Relaxed structures: Ba3YSb3

One point defect at a time was put into Ba3YSb3: Y vacancy; Sb vacancy (next to 6 Ba and 1 Y); Sb vacancy (next to 2 Y). The perfect cell has 28 atoms. Its lattice was held, and the atoms relaxed.

Ba3YSb3 (C2/c), relaxed in r2SCAN:
{"group": "C2/c", "cell": {"a": 10.689, "b": 13.731, "c": 8.649, "beta": 119.84}, "sites": [["Ba", "4a", 0, 0, 0], ["Ba", "8f", 0.1687, 0.2927, 0.697], ["Sb", "4e", 0, 0.2137, 0.25], ["Sb", "8f", 0.2013, 0.4315, 0.0704], ["Y", "4e", 0, 0.4416, 0.25]]}

Ba3YSb3 (C2/c), relaxed in PBEsol:
{"group": "C2/c", "cell": {"a": 10.478, "b": 13.497, "c": 8.532, "beta": 119.86}, "sites": [["Ba", "4a", 0, 0, 0], ["Ba", "8f", 0.1659, 0.2928, 0.6957], ["Sb", "4e", 0, 0.2123, 0.25], ["Sb", "8f", 0.2018, 0.4308, 0.0717], ["Y", "4e", 0, 0.4411, 0.25]]}

A neutral Y vacancy in Ba3YSb3 (C2/c), 28-atom cell, relaxed in r2SCAN:
27
Lattice="1.0531 -6.8653 7.5004 1.0531 6.8653 7.5004 -10.6886 0 0.0174" pbc="T T T"
Sb -9.5 0.902 3.311
Ba -2.205 -0.004 3.772
Sb -5.669 -1.272 4.523
Ba -6.465 2.389 4.751
Ba -1.251 -3.931 5.223
Sb -3.232 2.979 5.62
Sb -8.549 -3.887 5.653
Y -8.614 -0.79 5.74
Ba 0.158 2.935 6.032
Ba -5.316 -4.476 6.521
Sb -6.112 5.593 6.749
Sb -0.809 -0.863 7.001
Ba -4.311 0.074 7.522
Sb -2.281 -5.963 7.961
Sb -7.808 1.06 8.036
Ba -8.669 -2.849 9.049
Ba -3.385 4.236 8.99
Sb -5.364 -2.648 9.386
Y -0.02 0.875 9.378
Sb -0.02 3.966 9.378
Ba -2.059 -2.849 9.723
Ba -7.343 4.236 9.782
Sb -2.92 1.06 10.737
Ba -6.417 0.074 11.251
Sb 0.77 -0.863 11.754
Y -2.114 -0.79 13.033
Ba -8.523 -0.004 15

A neutral Y vacancy in Ba3YSb3 (C2/c), 28-atom cell, relaxed in PBEsol:
27
Lattice="1.0177 -6.7486 7.3957 1.0177 6.7486 7.3957 -10.4782 0 0.0381" pbc="T T T"
Sb -9.273 0.875 3.275
Ba -2.159 -0.002 3.726
Sb -5.526 -1.247 4.478
Ba -6.32 2.366 4.737
Ba -1.302 -3.855 5.151
Sb -3.118 2.895 5.538
Sb -8.453 -3.853 5.603
Y -8.407 -0.796 5.686
Ba 0.209 2.893 5.952
Ba -5.251 -4.383 6.405
Sb -6.045 5.502 6.663
Sb -0.781 -0.851 6.897
Ba -4.213 0.076 7.426
Sb -2.298 -5.874 7.866
Sb -7.647 1.059 7.963
Ba -3.353 4.171 8.85
Ba -8.548 -2.807 8.941
Y -0.038 0.873 9.249
Sb -0.038 3.916 9.249
Sb -5.277 -2.607 9.268
Ba -2.006 -2.807 9.596
Ba -7.2 4.171 9.687
Sb -2.907 1.059 10.574
Ba -6.34 0.076 11.11
Sb 0.706 -0.851 11.602
Y -2.147 -0.796 12.851
Ba -8.395 -0.002 14.81

A neutral Sb vacancy (next to 6 Ba and 1 Y) in Ba3YSb3 (C2/c), 28-atom cell, relaxed in r2SCAN:
27
Lattice="1.0531 -6.8653 7.5004 1.0531 6.8653 7.5004 -10.6886 0 0.0174" pbc="T T T"
Ba -0.014 0.008 0.033
Y -6.417 0.686 1.886
Sb -9.272 1.015 3.238
Ba -2.132 0.008 3.721
Sb -5.638 -0.989 4.296
Ba -1.157 -4.027 5.237
Ba -6.571 2.823 5.22
Y -8.562 -0.799 5.64
Sb -3.256 2.942 5.57
Sb -8.525 -3.924 5.703
Ba 0.064 2.839 6.018
Ba -5.21 -4.043 6.052
Sb -0.797 -0.942 6.964
Sb -6.143 5.876 6.977
Ba -4.243 0.093 7.418
Sb -2.51 -5.85 8.034
Sb -7.737 0.875 8.069
Ba -8.494 -2.787 9.032
Ba -3.341 3.987 8.982
Y -0.02 0.777 9.378
Sb -0.02 3.916 9.378
Ba -2.234 -2.787 9.74
Ba -7.387 3.987 9.791
Sb -2.99 0.875 10.703
Ba -6.485 0.093 11.354
Sb 0.757 -0.942 11.791
Y -2.166 -0.799 13.133

A neutral Sb vacancy (next to 6 Ba and 1 Y) in Ba3YSb3 (C2/c), 28-atom cell, relaxed in PBEsol:
27
Lattice="1.0177 -6.7486 7.3957 1.0177 6.7486 7.3957 -10.4782 0 0.0381" pbc="T T T"
Ba -0.016 0.003 0.028
Y -6.294 0.694 1.873
Sb -9.107 1.002 3.2
Ba -2.095 0.003 3.679
Sb -5.541 -0.972 4.259
Ba -1.171 -3.966 5.155
Ba -6.471 2.777 5.154
Sb -3.202 2.872 5.508
Sb -8.369 -3.876 5.634
Y -8.409 -0.789 5.577
Ba 0.078 2.783 5.948
Ba -5.101 -3.972 5.987
Sb -0.793 -0.943 6.867
Sb -6.03 5.776 6.882
Ba -4.172 0.085 7.333
Sb -2.464 -5.746 7.941
Sb -7.606 0.88 7.977
Ba -8.369 -2.74 8.91
Ba -3.318 3.929 8.856
Y -0.038 0.773 9.249
Sb -0.038 3.866 9.249
Ba -2.184 -2.74 9.627
Ba -7.236 3.929 9.681
Sb -2.947 0.88 10.559
Ba -6.382 0.085 11.204
Sb 0.718 -0.943 11.632
Y -2.145 -0.789 12.96

A neutral Sb vacancy (next to 2 Y) in Ba3YSb3 (C2/c), 28-atom cell, relaxed in r2SCAN:
27
Lattice="1.0531 -6.8653 7.5004 1.0531 6.8653 7.5004 -10.6886 0 0.0174" pbc="T T T"
Y -6.373 0.835 1.877
Sb -9.241 0.901 3.253
Ba -2.051 -0.025 3.727
Ba -1.163 -4.052 5.215
Ba -6.606 2.938 5.254
Sb -8.481 -3.852 5.587
Sb -3.281 2.889 5.63
Y -8.772 -0.798 5.722
Ba 0.051 2.85 6.005
Ba -5.18 -4.049 6.064
Sb -0.863 -0.96 6.983
Sb -6.116 5.981 6.994
Ba -4.268 0.013 7.547
Sb -7.779 0.924 8.006
Sb -2.428 -5.973 8.07
Ba -8.672 -2.868 9.009
Ba -3.347 4.005 8.995
Sb -5.368 -2.929 9.381
Y -0.018 0.79 9.369
Sb -0.035 3.92 9.35
Ba -7.439 4.054 9.744
Ba -2.052 -2.874 9.794
Sb -2.923 0.93 10.727
Ba -6.435 0.039 11.253
Sb 0.766 -0.941 11.782
Y -2.158 -0.821 13.132
Ba -8.569 0.019 14.993

A neutral Sb vacancy (next to 2 Y) in Ba3YSb3 (C2/c), 28-atom cell, relaxed in PBEsol:
27
Lattice="1.0177 -6.7486 7.3957 1.0177 6.7486 7.3957 -10.4782 0 0.0381" pbc="T T T"
Y -6.239 0.827 1.883
Sb -9.07 0.904 3.218
Ba -1.999 -0.021 3.676
Ba -1.155 -4 5.142
Ba -6.528 2.911 5.188
Sb -8.316 -3.813 5.519
Sb -3.247 2.822 5.561
Y -8.59 -0.793 5.651
Ba 0.045 2.786 5.937
Ba -5.061 -3.991 6.008
Sb -0.868 -0.961 6.875
Sb -6.004 5.893 6.906
Ba -4.211 0.018 7.457
Sb -7.65 0.923 7.919
Sb -2.384 -5.862 7.976
Ba -8.55 -2.819 8.885
Ba -3.324 3.933 8.86
Y -0.037 0.777 9.242
Sb -0.058 3.869 9.232
Sb -5.286 -2.862 9.259
Ba -7.289 3.991 9.629
Ba -2.012 -2.821 9.679
Sb -2.888 0.92 10.576
Ba -6.333 0.036 11.11
Sb 0.731 -0.942 11.627
Y -2.136 -0.814 12.96
Ba -8.425 0.018 14.803
